Relaxed surfaces of ZrWGe4 (P6422)

Miller indices refer to the conventional cell with roughly a = 5.0 Å, c = 13.6 Å. A slab's termination, or an adsorbate's site, needn't be the most stable one. Unless it was free, the lattice is the bulk crystal's, which may come from another functional.

A (10-12) slab (36 Ge, 9 W and 9 Zr atoms), relaxed in r2SCAN:
54
Lattice="5.0073 0 0 0 16.1307 0 0 0 26.0147" pbc="T T F"
Ge 3.557 6.659 7.73
Ge 1.44 15.608 7.694
Ge 0.072 4.651 8.01
Ge 2.417 12.509 8.136
Ge 3.184 1.338 8.424
Ge 1.108 9.602 8.678
Zr 3.967 14.894 8.657
W 1.215 6.976 8.963
Zr 2.485 3.834 9.203
W 0.134 11.899 9.629
Zr 3.742 8.772 9.832
Ge 1.411 14.14 9.871
Ge 3.867 6.057 10.143
W 1.249 0.698 10.164
Ge 4.99 2.989 10.308
Ge 2.585 11.126 10.454
Ge 3.754 0.032 11.044
Ge 1.239 5.273 11.136
Ge 1.24 8.046 11.245
Ge 3.722 13.48 11.189
Ge 2.517 2.285 11.817
Ge 0.01 10.269 11.773
W 3.809 4.543 12.373
Ge 3.824 7.312 12.397
Zr 1.262 12.614 12.362
Ge 1.28 15.322 12.408
Zr 0.001 1.491 13.007
W 2.494 9.556 13.007
Ge 1.28 3.791 13.607
Ge 3.824 11.801 13.617
W 3.809 14.57 13.642
Zr 1.262 6.499 13.653
Ge 2.517 0.697 14.198
Ge 0.01 8.843 14.241
Ge 3.722 5.633 14.825
Ge 1.24 11.067 14.77
Ge 1.239 13.84 14.878
Ge 3.754 2.95 14.971
Ge 2.585 7.987 15.561
Ge 4.99 16.124 15.707
W 1.249 2.284 15.851
Ge 3.867 13.055 15.872
Ge 1.411 4.973 16.143
Zr 3.742 10.341 16.183
W 0.134 7.214 16.386
Zr 2.485 15.279 16.811
W 1.215 12.136 17.052
Ge 1.108 9.511 17.337
Zr 3.967 4.218 17.357
Ge 3.184 1.644 17.591
Ge 2.417 6.604 17.879
Ge 0.072 14.462 18.005
Ge 1.44 3.505 18.32
Ge 3.557 12.454 18.284

A (10-12) slab (36 Ge, 9 W and 9 Zr atoms), relaxed in r2SCAN with the first 24 atoms held:
54
Lattice="5.0073 0 0 0 16.1307 0 0 0 25.3658" pbc="T T F"
Ge 0 3.075 10.524
Ge 2.504 11.121 10.553
Ge 1.235 5.351 11.171
Ge 1.205 8.019 11.202
Ge 3.708 13.425 11.156
Ge 3.738 16.094 11.188
Ge 2.504 2.239 11.834
Ge 0 10.323 11.805
W 3.755 4.568 12.398
Ge 3.802 7.271 12.375
Zr 1.252 12.633 12.398
Ge 1.269 15.327 12.39
Zr 0 1.491 13.007
W 2.504 9.556 13.007
Ge 1.269 3.786 13.625
Zr 1.252 6.479 13.617
Ge 3.802 11.842 13.64
W 3.755 14.545 13.617
Ge 2.504 0.743 14.18
Ge 0 8.79 14.21
Ge 3.738 3.019 14.827
Ge 1.205 11.094 14.813
Ge 1.235 13.762 14.844
Ge 3.708 5.688 14.858
Ge 4.12 10.44 7.412
Ge 1.257 15.342 7.436
Ge 1.785 1.601 7.534
Ge 3.56 6.75 7.694
Ge 0.004 4.644 8.07
Ge 2.718 12.445 8.212
Ge 1.198 9.568 8.562
Zr 3.754 14.994 8.654
Ge 3.929 1.517 8.824
W 1.181 6.921 8.938
Zr 2.442 3.831 9.195
W 0.072 11.85 9.57
Ge 1.258 14.19 9.841
Zr 3.732 8.763 9.876
W 1.217 0.758 10.111
Ge 3.824 6.04 10.098
Ge 2.55 7.978 15.575
Ge 4.999 16.017 15.678
W 1.22 2.256 15.855
Zr 3.737 10.325 16.129
Ge 1.336 4.876 16.26
W 0.117 7.209 16.407
Zr 2.549 15.15 16.739
W 1.244 12.08 17.101
Ge 3.525 1.533 17.261
Zr 3.828 4.201 17.251
Ge 1.118 9.509 17.314
Ge 3.699 12.628 17.496
Ge 2.408 6.581 17.834
Ge 0.186 14.464 17.933

A (11-22) slab (60 Ge, 15 W and 15 Zr atoms), relaxed in r2SCAN:
90
Lattice="8.6729 0 0 0 14.4932 0 0 0 25.2693" pbc="T T F"
Ge 8.023 1.765 7.457
Ge 0.717 8.83 7.532
Ge 3.603 8.943 7.511
Zr 6.513 8.922 7.531
Ge 1.768 6.302 7.643
Ge 4.865 1.563 7.665
Ge 6.912 6.324 7.728
Ge 5.981 13.735 7.83
Ge 2.803 13.497 7.888
Zr 0.091 13.695 7.869
W 2.152 1.697 8.026
Ge 3.661 3.88 8.106
Ge 8.172 11.048 8.095
Ge 0.736 3.905 8.183
W 4.321 6.487 8.21
Zr 6.476 3.781 8.317
Ge 5.082 11.007 8.287
W 2.193 10.951 8.558
Ge 7.993 7.999 9.675
Ge 3.632 0.793 9.94
Zr 2.156 8.06 9.878
Ge 0.612 0.807 9.959
W 6.49 0.846 10.017
Ge 5.044 8.128 9.997
Ge 7.293 12.71 10.115
Ge 2.893 5.499 10.236
Zr 4.383 12.72 10.183
W 0 5.473 10.296
Ge 5.776 5.53 10.271
Ge 1.388 12.791 10.287
Zr 2.143 2.945 10.609
Ge 4.988 3.009 10.588
Ge 0.63 10.201 10.596
Ge 7.957 2.957 10.708
Ge 3.604 10.182 10.716
W 6.5 10.198 10.737
Ge 3.627 7.21 12.199
Ge 5.044 14.42 12.231
Ge 7.922 14.438 12.232
Ge 0.666 7.211 12.281
Zr 6.484 7.218 12.27
W 2.156 14.442 12.259
Ge 1.42 4.652 12.635
W 4.348 4.652 12.635
Ge 7.251 4.652 12.635
Ge 2.949 11.898 12.635
Ge 5.732 11.898 12.635
Zr 8.668 11.898 12.635
Ge 0.666 2.092 12.989
Zr 6.484 2.086 12.999
W 2.156 9.355 13.01
Ge 5.044 9.376 13.038
Ge 7.922 9.358 13.037
Ge 3.627 2.093 13.07
W 6.5 13.598 14.533
Ge 7.957 6.346 14.561
Ge 3.604 13.615 14.553
Ge 4.988 6.294 14.681
Zr 2.143 6.358 14.66
Ge 0.63 13.595 14.673
W 0 3.83 14.973
Ge 2.893 3.804 15.033
Ge 5.776 3.773 14.998
Ge 1.388 11.005 14.982
Zr 4.383 11.076 15.087
Ge 7.293 11.087 15.154
Ge 5.044 1.175 15.273
Ge 0.612 8.497 15.31
Ge 3.632 8.51 15.33
W 6.49 8.457 15.252
Zr 2.156 1.243 15.391
Ge 7.993 1.304 15.594
W 2.193 12.846 16.712
Zr 6.476 5.522 16.952
Ge 5.082 12.789 16.982
W 4.321 2.816 17.06
Ge 0.736 5.399 17.087
Ge 3.661 5.423 17.164
W 2.152 7.606 17.244
Ge 8.172 12.749 17.175
Zr 0.091 10.101 17.401
Ge 5.981 10.062 17.44
Ge 2.803 10.3 17.382
Ge 6.912 2.979 17.542
Ge 1.768 3.001 17.626
Ge 4.865 7.74 17.604
Zr 6.513 0.381 17.738
Ge 0.717 0.473 17.737
Ge 3.603 0.36 17.759
Ge 8.023 7.538 17.812

A (0001) slab (12 Ge, 3 W and 3 Zr atoms), relaxed in r2SCAN with the first 6 atoms held:
18
Lattice="5.0073 0 0 -2.5036 4.3364 0 0 0 26.334" pbc="T T F"
Ge 3.773 0.713 12.034
W 1.252 2.168 12.034
Ge -1.269 3.624 12.034
Ge 1.205 0.696 14.3
Zr -1.252 2.168 14.3
Ge 1.299 3.641 14.3
Ge 1.142 0.832 7.335
Ge 1.362 3.504 7.335
W -1.252 2.168 7.787
Zr 2.504 0 9.674
Ge 0.043 1.359 9.779
Ge 2.46 2.978 9.779
W 2.504 0 16.47
Ge 0.001 1.417 16.618
Ge 2.503 2.919 16.618
Ge 3.655 0.698 18.844
Ge -1.152 3.638 18.844
Zr 1.252 2.168 18.881

A (10-10) slab (72 Ge, 18 W and 18 Zr atoms), relaxed in r2SCAN:
108
Lattice="5.0073 0 0 0 27.2015 0 0 0 28.0093" pbc="T T F"
Zr 2.498 4.679 7.689
Ge 3.178 2.144 7.827
Ge 4.829 11.264 7.762
Ge 1.418 7.019 8.137
W 2.34 11.47 8.113
Ge 1.949 19.955 8.1
Ge 1.294 0.382 8.177
Ge 3.671 22.152 8.179
Ge 1.549 13.872 8.273
Ge 3.378 15.887 8.35
Ge 3.504 9.089 8.374
Ge 4.987 4.747 8.767
Ge 4.94 24.799 8.844
Ge 0.083 18.011 8.857
Zr 3.807 0.01 9.368
Zr 1.214 22.489 9.405
Zr 1.075 9.268 9.638
W 1.241 2.552 9.699
Zr 3.943 13.426 9.691
W 3.684 6.894 9.819
W 3.895 20.172 9.894
W 1.217 15.776 9.992
Ge 2.455 24.879 10.088
Ge 2.531 18.007 10.399
Ge 2.484 4.681 10.495
Ge 2.455 11.368 10.659
Ge 3.728 2.348 10.836
Ge 3.731 22.687 10.909
Ge 1.315 27.166 10.855
Ge 1.361 20.305 11.005
Ge 1.217 6.924 11.053
Ge 3.661 9.192 11.244
Ge 3.714 15.754 11.171
Ge 1.297 13.54 11.332
W 0.024 24.913 11.716
Zr 4.98 4.607 11.785
Zr 0.018 18.054 11.841
W 4.979 11.352 12.176
Ge 3.722 0.04 12.269
Ge 1.329 22.622 12.349
Ge 1.266 2.303 12.39
Ge 3.786 20.351 12.54
Ge 3.697 6.866 12.579
Ge 1.265 9.075 12.664
Ge 3.706 13.599 12.734
Ge 1.275 15.829 12.715
Ge 2.529 24.933 12.997
Ge 2.469 4.55 13.193
Ge 2.536 18.115 13.254
Ge 2.468 11.335 13.493
Zr 1.259 0.003 13.775
W 3.754 2.245 13.825
Zr 3.769 22.676 13.871
W 1.21 6.813 14.04
W 1.294 20.414 13.969
Zr 3.742 9.075 14.139
Zr 1.245 13.604 14.234
W 3.757 15.846 14.185
Ge 0.036 24.936 14.516
Ge 4.975 4.514 14.755
Ge 0.035 18.15 14.817
Ge 4.982 11.332 15.012
Ge 3.805 -0.002 15.275
Ge 1.228 2.228 15.295
Ge 1.239 22.675 15.346
Ge 3.814 20.467 15.43
Ge 3.725 6.75 15.469
Ge 1.238 15.904 15.62
Ge 1.175 9.021 15.66
Ge 3.789 13.641 15.741
W 2.532 24.953 15.834
Zr 2.486 4.453 16.168
Zr 2.53 18.208 16.224
W 2.48 11.312 16.293
Ge 1.207 27.14 16.677
Ge 3.797 2.153 16.838
Ge 3.85 22.793 16.766
Ge 1.143 6.704 17.005
Ge 1.287 20.525 16.956
Ge 3.78 9.086 17.1
Ge 1.189 13.566 17.154
Ge 3.783 15.949 17.173
Ge 0.049 24.969 17.35
Ge 0.019 18.282 17.514
Ge 4.98 4.407 17.61
Ge 0.048 11.279 17.921
W 1.287 2.175 18.018
W 3.616 6.572 18.116
W 3.827 20.495 18.191
W 1.263 16.152 18.311
Zr 3.568 27.027 18.318
Zr 1.429 22.869 18.371
Zr 1.29 8.889 18.604
Zr 3.704 13.611 18.641
Ge 2.42 4.41 19.152
Ge 2.571 11.198 19.165
Ge 2.524 18.348 19.242
Ge 4.007 22.69 19.636
Ge 0.954 0.272 19.737
Ge 4.133 2.286 19.659
Ge 3.84 8.551 19.831
Ge 1.21 13.983 19.833
Ge 0.555 6.354 19.909
Ge 1.086 20.619 19.873
W 0.164 25.07 19.896
Ge 4.333 15.745 20.183
Ge 2.681 24.864 20.247
Zr 0.005 18.28 20.32

A (11-21) slab (60 Ge, 15 W and 15 Zr atoms), relaxed in r2SCAN with the first 36 atoms held:
90
Lattice="8.6729 0 0 4.3364 13.8293 0 0 0 26.9472" pbc="T T F"
W 4.336 5.781 11.193
Ge 7.247 5.781 11.193
Ge 10.099 5.781 11.193
W 2.168 1.096 11.604
Ge 5.049 1.093 11.621
Ge 7.96 1.099 11.587
Zr 6.505 3.326 12.014
Ge 9.368 3.334 11.968
Ge 3.641 3.317 12.06
Zr 4.336 12.469 12.425
Ge 7.282 12.469 12.425
Ge 10.064 12.469 12.425
Ge 7.977 7.793 12.789
Zr 10.841 7.784 12.835
Ge 5.032 7.776 12.881
W 6.505 10.014 13.245
Ge 9.386 10.017 13.229
Ge 3.624 10.01 13.262
Ge 2.911 5.328 13.656
Ge 5.762 5.328 13.656
W 8.673 5.328 13.656
Ge 3.624 0.646 14.049
Ge 0.713 0.64 14.083
W 6.505 0.643 14.066
Ge 5.032 2.881 14.43
Zr 2.168 2.872 14.476
Ge 7.977 2.864 14.523
Ge 5.728 12.016 14.887
Zr 8.673 12.016 14.887
Ge 11.618 12.016 14.887
Ge 3.641 7.339 15.251
Zr 6.505 7.331 15.297
Ge 9.368 7.322 15.343
Ge 5.049 9.563 15.691
Ge 7.96 9.557 15.724
W 10.841 9.56 15.708
Ge 7.026 12.997 7.513
Zr 4.34 13.38 7.462
Ge 10.316 13.72 7.641
Ge 5.005 8.554 7.915
Ge 7.961 8.649 7.877
Zr 10.819 8.676 7.899
Ge 3.796 10.858 8.124
Ge 9.381 10.85 8.332
Ge 6.055 6.106 8.535
Ge 2.592 6.191 8.619
W 6.513 10.711 8.616
W 8.648 6.356 8.997
Ge 0.566 1.602 9.073
Ge 3.609 1.57 9.087
Ge 7.951 3.83 9.296
Ge 5.054 3.83 9.405
W 6.501 1.622 9.471
Zr 2.148 3.772 9.565
Ge 11.631 12.806 9.827
Zr 8.673 12.931 9.854
Ge 5.73 13.021 9.887
Ge 3.641 8.167 10.198
Zr 6.489 8.227 10.351
Ge 9.381 8.295 10.457
Ge 4.977 10.457 10.739
Ge 7.957 10.47 10.832
W 10.844 10.441 10.87
W 4.311 4.923 16.104
Ge 10.106 4.875 16.117
Ge 7.235 4.905 16.189
Ge 8.01 0.187 16.448
W 2.195 0.221 16.471
Ge 4.978 0.207 16.527
Ge 9.41 2.376 16.854
Zr 6.515 2.4 16.97
Ge 3.67 2.523 17.111
Zr 4.329 11.558 17.409
Ge 10.155 11.51 17.564
Ge 7.173 11.581 17.595
Zr 10.818 6.906 17.744
W 6.495 8.979 17.746
Ge 5.075 6.799 17.891
Ge 7.997 6.859 17.989
Ge 9.229 9.189 18.148
Ge 3.687 9.054 18.224
W 8.672 4.308 18.325
W 6.533 0.048 18.593
Ge 2.607 4.473 18.716
Ge 6.083 4.524 18.825
Ge 8.106 13.537 18.945
Ge 4.986 13.621 19.025
Zr 2.172 1.949 19.397
Ge 8.005 2.022 19.416
Ge 4.999 2.065 19.393

A (10-13) slab (48 Ge, 12 W and 12 Zr atoms), relaxed in r2SCAN with the first 30 atoms held:
72
Lattice="5.0073 0 0 2.5036 18.8208 0 0 0 27.0197" pbc="T T F"
Ge 2.504 10.202 11.149
Ge 1.205 7.033 11.183
Ge 6.306 13.307 11.183
Zr 5.007 0.279 11.685
W 3.755 3.416 11.685
W 6.259 15.963 11.685
Ge 3.802 6.072 12.188
Ge 5.007 9.176 12.222
Ge 3.708 12.345 12.188
Ge 1.269 2.41 12.737
Ge 3.738 14.957 12.737
Ge 5.007 18.138 12.691
Zr 1.252 5.054 13.252
W 2.504 8.19 13.252
Zr 6.259 11.327 13.252
Ge 3.738 1.424 13.767
Ge 6.276 13.971 13.767
Ge 2.504 17.064 13.814
Ge 3.708 4.036 14.316
Ge 5.007 7.205 14.283
Ge 3.802 10.309 14.316
W 1.252 0.418 14.819
W 3.755 12.965 14.819
Zr 5.007 16.102 14.819
Ge 1.299 3.074 15.322
Ge 6.212 9.348 15.322
Ge 2.504 6.178 15.356
Ge 2.504 15.14 15.824
Ge 6.242 11.959 15.871
Ge 6.276 18.233 15.871
Ge 4.983 4.327 7.409
Ge 3.523 6.471 7.508
Ge 3.758 0.957 7.626
Ge 4.351 12.539 7.764
Ge 3.586 16.502 8.124
Zr 2.446 3.33 8.439
Ge 3.42 10.394 8.404
W 1.15 6.446 8.739
Ge 1.701 12.614 8.73
W 1.185 0.173 8.84
Ge 6.192 9.026 8.899
Ge 6.241 15.392 9.075
Ge 4.96 2.366 9.411
Ge 6.226 17.941 9.412
Ge 3.829 5.313 9.716
Zr 3.755 8.035 10.039
Zr 3.77 14.299 9.976
W 5.076 11.114 10.317
Ge 1.234 4.401 10.602
Ge 2.523 1.281 10.713
Ge 3.751 16.931 10.659
W 5.031 5.191 16.254
Zr 3.74 2.045 16.452
Zr 3.747 8.332 16.488
Ge 3.833 11.061 16.778
Ge 3.729 17.285 16.913
Ge 4.988 14.079 17.151
Ge 1.134 1.107 17.4
Ge 2.541 4.254 17.622
Ge 1.285 7.316 17.615
W 6.22 16.3 17.745
W 6.19 9.979 17.752
Zr 2.453 13.039 18.054
Ge 4.018 6.465 18.575
Ge 6.371 18.75 18.687
Zr 5.08 3.975 18.828
Ge 3.571 9.919 18.995
Ge 3.538 15.36 18.99
Ge 5.029 12.071 19.095
W 2.624 2.097 19.159
Zr 3.869 17.972 19.483
Ge 0.247 1.67 20.204

A (11-20) slab (60 Ge, 15 W and 15 Zr atoms), relaxed in r2SCAN with the first 36 atoms held:
90
Lattice="8.6729 0 0 0 13.6007 0 0 0 26.3134" pbc="T T F"
Zr 0 0 11.302
Ge 2.945 0 11.302
Ge 5.728 0 11.302
W 0 6.8 11.302
Ge 2.911 6.8 11.302
Ge 5.762 6.8 11.302
Ge 3.624 2.267 12.537
Ge 5.032 4.534 12.507
Ge 3.641 9.067 12.507
Ge 5.049 11.334 12.537
Ge 0.713 2.267 12.571
W 6.505 2.267 12.554
Zr 2.168 4.534 12.554
Ge 7.977 4.534 12.601
Ge 0.696 9.067 12.601
Zr 6.505 9.067 12.554
W 2.168 11.334 12.554
Ge 7.96 11.334 12.571
Ge 1.391 0 13.806
Zr 4.336 0 13.806
Ge 7.282 0 13.806
Ge 1.426 6.8 13.806
W 4.336 6.8 13.806
Ge 7.247 6.8 13.806
Ge 7.96 2.267 15.041
Ge 0.696 4.534 15.011
Ge 7.977 9.067 15.011
Ge 0.713 11.334 15.041
W 2.168 2.267 15.058
Ge 5.049 2.267 15.075
Ge 3.641 4.534 15.105
Zr 6.505 4.534 15.058
Zr 2.168 9.067 15.058
Ge 5.032 9.067 15.105
Ge 3.624 11.334 15.075
W 6.505 11.334 15.058
Ge 3.669 2.323 7.532
Zr 2.125 4.485 7.547
Ge 7.996 4.503 7.492
Ge 4.99 4.586 7.546
Ge 3.683 9.015 7.546
Ge 0.677 9.098 7.492
Zr 6.548 9.116 7.547
Ge 5.003 11.278 7.532
Ge 0.561 2.173 7.576
Ge 8.112 11.427 7.576
W 6.444 2.458 7.992
W 2.229 11.143 7.992
Ge 1.497 0.037 8.59
Ge 7.03 6.731 8.618
Ge 1.643 6.87 8.618
Ge 7.176 13.564 8.59
Zr 4.336 0 8.752
W 4.336 6.8 8.924
Ge 0.666 4.606 9.913
Ge 8.007 8.994 9.913
Zr 6.489 4.497 10.024
Zr 2.184 9.104 10.024
Ge 4.978 2.25 10.135
W 2.156 2.274 10.107
Ge 8.022 2.273 10.054
Ge 3.605 4.516 10.089
Ge 5.068 9.084 10.089
Ge 0.651 11.328 10.054
W 6.517 11.327 10.107
Ge 3.695 11.351 10.135
Ge 2.913 6.786 16.248
Ge 5.76 6.815 16.248
W 0 6.8 16.251
Zr 0 0 16.41
Ge 2.956 0.098 16.384
Ge 5.716 13.503 16.384
W 6.514 2.361 17.253
W 2.159 11.239 17.253
Ge 0.76 2.285 17.637
Ge 3.748 2.305 17.636
Zr 2.194 4.585 17.577
Zr 6.479 9.016 17.577
Ge 4.925 11.296 17.636
Ge 7.913 11.316 17.637
Ge 7.988 4.538 17.72
Ge 0.685 9.062 17.72
Ge 5.123 4.431 17.972
Ge 3.55 9.169 17.972
W 4.336 6.8 18.39
Ge 7.029 0.354 18.738
Ge 1.644 13.247 18.738
Zr 4.336 0 18.833
Ge 6.974 6.576 18.775
Ge 1.699 7.025 18.775

A (11-23) slab (60 Ge, 15 W and 15 Zr atoms), relaxed in r2SCAN with the first 36 atoms held:
90
Lattice="8.6729 0 0 4.3364 15.5369 0 0 0 24.9185" pbc="T T F"
Ge 3.624 9.308 10.844
W 6.505 9.316 10.829
Ge 9.386 9.325 10.814
Zr 4.336 11.906 10.829
Ge 7.282 11.906 10.829
Ge 10.064 11.906 10.829
W 6.505 14.495 10.829
Ge 9.386 14.487 10.844
Ge 12.296 14.504 10.814
Zr 6.505 0.943 11.924
Ge 0.696 0.966 11.883
Ge 1.426 3.532 11.924
W 4.336 3.532 11.924
Ge 7.247 3.532 11.924
Ge 3.641 6.144 11.883
Zr 6.505 6.122 11.924
Ge 3.641 0.92 11.966
Ge 9.368 6.099 11.966
Ge 5.049 8.114 13.005
Ge 7.96 8.098 13.035
W 10.841 8.106 13.02
Ge 5.728 10.696 13.02
Zr 8.673 10.696 13.02
Ge 11.618 10.696 13.02
Ge 5.049 13.277 13.035
Ge 7.96 13.293 13.005
W 10.841 13.285 13.02
Ge 2.911 2.322 14.116
Ge 5.762 2.322 14.116
W 8.673 2.322 14.116
Zr 2.168 4.911 14.116
Ge 7.977 4.934 14.075
Zr 6.505 15.269 14.116
Ge 9.368 15.292 14.075
Ge 5.032 4.889 14.157
Ge 12.314 15.247 14.157
Ge 1.914 6.19 7.042
Ge 6.819 5.988 7.072
Ge 8.892 4.399 7.211
Ge 9.415 8.528 7.431
Zr 6.45 3.352 7.542
Ge 3.677 3.519 7.547
Ge 3.612 8.651 7.532
Zr 6.503 8.557 7.553
W 4.336 6.073 7.804
Ge 11.487 13.011 8.532
Ge 5.953 13.2 8.519
Ge 0.508 0.04 8.624
Ge 3.687 0.161 8.602
Ge 8.116 10.499 8.582
Ge 5.088 10.551 8.63
Zr 8.745 13.13 8.603
W 10.882 10.412 8.876
W 6.499 0.11 9.023
Ge 8.036 7.261 9.434
Ge 5.007 2.181 9.64
Ge 2.775 4.735 9.625
Zr 2.16 2.105 9.66
Ge 8.023 2.154 9.659
Ge 5.79 4.754 9.708
Zr 2.185 7.333 9.708
Ge 5.069 7.369 9.835
W 8.643 4.703 9.892
Ge 3.564 12.112 15.033
W 6.529 6.882 15.083
Ge 10.028 9.426 15.128
Ge 3.657 6.948 15.17
Ge 9.32 6.937 15.169
W 6.5 12.111 15.224
Ge 9.321 12.098 15.284
Zr 4.372 9.531 15.353
Ge 7.233 9.53 15.46
W 4.318 1.12 16.044
Zr 6.522 3.744 16.292
Ge 4.956 14.324 16.312
Ge 6.98 1.112 16.375
Ge 9.413 3.653 16.418
Zr 10.832 14.027 16.362
Ge 8.004 14.125 16.377
Ge 3.701 3.661 16.503
Ge 1.765 1.218 16.562
W 2.199 5.775 16.932
W 10.886 10.767 17.034
Ge 4.952 5.837 17.319
Ge 4.588 11.867 17.313
Ge 7.982 5.704 17.448
Zr 8.802 8.272 17.441
Ge 8.278 11.096 17.426
Ge 5.981 8.166 17.473
Ge 2.893 8.328 17.512

A (11-24) slab (72 Ge, 18 W and 18 Zr atoms), relaxed in r2SCAN:
108
Lattice="8.6729 0 0 0 16.89 0 0 0 25.8281" pbc="T T F"
Ge 1.985 5.735 7.276
Ge 0.234 3.976 7.351
Ge 6.833 5.583 7.391
Zr 6.472 2.89 7.514
Ge 3.684 3.021 7.534
Ge 0.237 10.368 7.496
Ge 3.994 11.03 7.494
Ge 7.229 13.909 7.741
Zr 4.479 13.881 7.84
Ge 1.666 14.061 7.806
W 6.557 11.417 7.94
W 4.361 5.525 8.122
Ge 0.688 7.874 8.051
Zr 6.525 8.13 8.127
Ge 3.722 8.083 8.189
Ge 0.579 16.353 8.169
Ge 3.656 16.413 8.16
W 6.527 16.359 8.584
Ge 5.016 1.443 9.43
Ge 8.057 1.418 9.438
Zr 2.196 1.381 9.477
W 2.186 9.855 9.529
Ge 5.06 9.895 9.559
Ge 2.89 12.431 9.603
Ge 2.762 4.001 9.739
Zr 0.028 12.415 9.724
Ge 7.923 9.813 9.757
Ge 5.8 3.976 9.852
Ge 7.993 6.497 9.929
W 8.654 3.949 10.039
Ge 5.711 12.518 10.014
Zr 2.185 6.573 10.14
Ge 4.969 14.986 10.245
Ge 8.015 14.969 10.205
Ge 5.082 6.573 10.321
W 2.185 15.021 10.363
Ge 0.684 8.3 11.541
Zr 6.51 16.824 11.514
Ge 0.678 16.865 11.536
Ge 3.616 8.36 11.56
W 6.55 8.359 11.615
Ge 3.633 16.84 11.645
Ge 1.451 2.497 11.878
W 4.358 2.484 11.888
Ge 7.265 2.492 11.869
Ge 1.394 10.931 11.876
Zr 4.331 10.939 11.935
Ge 7.298 10.984 11.96
Ge 3.635 5.083 12.122
Zr 6.498 5.079 12.25
Ge 0.695 13.492 12.196
Ge 3.573 13.503 12.203
Ge 0.67 5.091 12.298
W 6.519 13.524 12.297
W 2.182 6.896 13.531
Ge 5.006 15.329 13.53
Ge 5.031 6.928 13.632
Ge 7.909 6.917 13.625
Zr 2.161 15.341 13.578
Ge 7.972 15.337 13.706
W 0.022 1.045 13.94
Ge 5.787 1.033 13.95
Ge 2.962 9.436 13.868
Zr 8.668 9.48 13.893
Ge 2.929 1.037 13.959
Ge 5.731 9.488 13.953
Ge 7.969 3.58 14.183
W 2.213 12.06 14.213
Zr 2.174 3.596 14.314
Ge 5.014 3.555 14.292
Ge 5.021 12.12 14.287
Ge 7.952 12.06 14.268
W 6.521 5.399 15.465
Ge 0.745 13.846 15.507
Ge 0.633 5.434 15.583
Ge 3.678 5.45 15.623
Zr 6.521 13.847 15.688
Ge 1.374 7.902 15.815
W 4.318 16.471 15.789
Ge 3.656 13.922 15.899
Ge 1.463 16.444 15.976
Zr 4.364 8.004 16.104
Ge 3.586 10.607 16.072
Ge 7.098 16.418 16.089
Ge 7.226 7.989 16.225
Ge 0.723 10.525 16.269
W 6.523 10.565 16.299
Ge 0.68 2.087 16.398
Ge 3.72 2.112 16.39
Zr 6.533 2.149 16.351
W 2.191 4.061 17.244
Ge 8.059 12.336 17.639
Ge 7.993 4.006 17.668
Ge 4.916 4.067 17.659
Zr 2.188 12.29 17.701
W 0.025 14.895 17.706
Ge 5.025 12.546 17.777
W 2.221 9.003 17.888
Ge 6.002 6.359 18.022
Zr 0.143 6.538 17.989
Ge 2.892 6.51 18.087
Ge 8.02 0.508 18.294
Zr 2.135 0.64 18.314
Ge 8.33 9.39 18.334
Ge 4.574 10.052 18.332
Ge 2.497 14.836 18.438
Ge 4.57 16.444 18.477
Ge 6.322 14.685 18.553

A (20-23) slab (72 Ge, 18 W and 18 Zr atoms), relaxed in r2SCAN with the first 57 atoms held:
108
Lattice="5.0073 0 0 2.5036 30.1523 0 0 0 29.362" pbc="T T F"
Zr 3.755 11.334 11.747
Zr 2.504 16.36 11.747
Zr 3.755 21.385 11.747
Ge 3.773 18.712 12.082
Ge 2.504 23.75 12.055
Ge 3.738 28.763 12.082
Ge 5.007 0.948 12.448
Ge 1.299 6.009 12.374
Ge 3.708 26.11 12.374
W 1.252 3.328 12.725
W 5.007 8.354 12.725
W 1.252 13.379 12.725
Ge 5.007 15.759 13.002
Ge 1.299 10.699 13.075
Ge 6.212 20.75 13.075
Ge 6.242 18.097 13.368
Ge 5.007 23.11 13.395
Ge 6.276 28.148 13.368
Zr 2.504 0.348 13.703
Zr 3.755 5.373 13.703
Zr 6.259 25.475 13.703
Ge 3.773 2.7 14.038
Ge 2.504 7.739 14.011
Ge 3.738 12.751 14.038
Ge 3.708 10.099 14.331
Ge 3.802 20.149 14.331
Ge 2.504 15.089 14.404
W 3.755 17.469 14.681
W 2.504 22.494 14.681
W 3.755 27.52 14.681
Ge 1.205 4.738 15.031
Ge 3.802 24.84 15.031
Ge 2.504 29.9 14.958
Ge 1.235 2.085 15.324
Ge 1.269 12.136 15.324
Ge 5.007 7.098 15.351
Zr 1.252 9.463 15.659
Zr 5.007 14.489 15.659
Zr 6.259 19.514 15.659
Ge 6.276 16.841 15.994
Ge 5.007 21.879 15.967
Ge 6.242 26.892 15.994
Ge 3.802 4.138 16.287
Ge 6.212 24.239 16.287
Ge 5.007 29.23 16.36
W 3.755 1.457 16.637
W 2.504 6.483 16.637
W 3.755 11.508 16.637
Ge 2.504 13.888 16.914
Ge 3.802 8.828 16.988
Ge 3.708 18.879 16.988
Ge 3.738 16.226 17.28
Ge 2.504 21.239 17.307
Ge 3.773 26.277 17.28
Zr 1.252 3.502 17.615
Zr 3.755 23.604 17.615
Zr 2.504 28.629 17.615
Ge 1.061 4.629 7.81
Ge 2.533 2.67 8.37
Ge 3.581 7.562 8.479
Ge 6.452 27.833 8.69
W 3.806 5.087 9.067
Ge 3.164 29.787 9.233
Zr 4.956 2.194 9.643
Ge 3.639 19.171 9.629
Ge 2.536 24.729 9.563
Zr 1.165 7.141 9.688
Zr 3.964 27.289 9.764
Ge 4.922 9.503 10.12
Ge 1.358 4.504 10.287
Ge 5.075 17.095 10.383
Ge 6.101 22.034 10.365
Ge 1.367 12.044 10.548
Ge 2.484 1.501 10.897
W 6.257 19.481 10.918
W 5.107 24.385 11.031
Ge 6.41 26.619 10.994
W 6.216 29.342 11.002
Ge 3.695 6.694 11.129
Ge 2.391 9.005 11.286
Ge 3.457 13.951 11.254
Ge 3.74 3.848 11.426
Ge 4.947 5.877 17.844
Ge 1.087 0.844 17.969
Ge 1.201 10.916 17.974
Ge 1.189 8.141 18.202
W 5.108 20.604 18.332
W 6.209 15.613 18.361
Ge 6.399 18.354 18.377
W 6.258 25.506 18.445
Ge 4.963 13.299 18.487
Ge 3.895 2.824 18.861
Ge 6.099 22.951 19
Ge 5.074 27.891 18.972
Ge 3.807 10.219 19.105
Zr 3.607 7.449 19.603
Zr 3.952 17.66 19.608
Zr 2.443 12.572 19.711
Ge 3.638 25.815 19.735
Ge 2.552 20.243 19.784
W 5.012 4.854 20.135
Ge 3.192 15.13 20.092
Ge 2.509 4.658 20.26
W 1.176 9.475 20.361
Ge 1.447 17.104 20.666
Ge 0.913 7.043 21.041
Ge 5.007 11.902 20.986
Ge 3.51 9.885 21.563
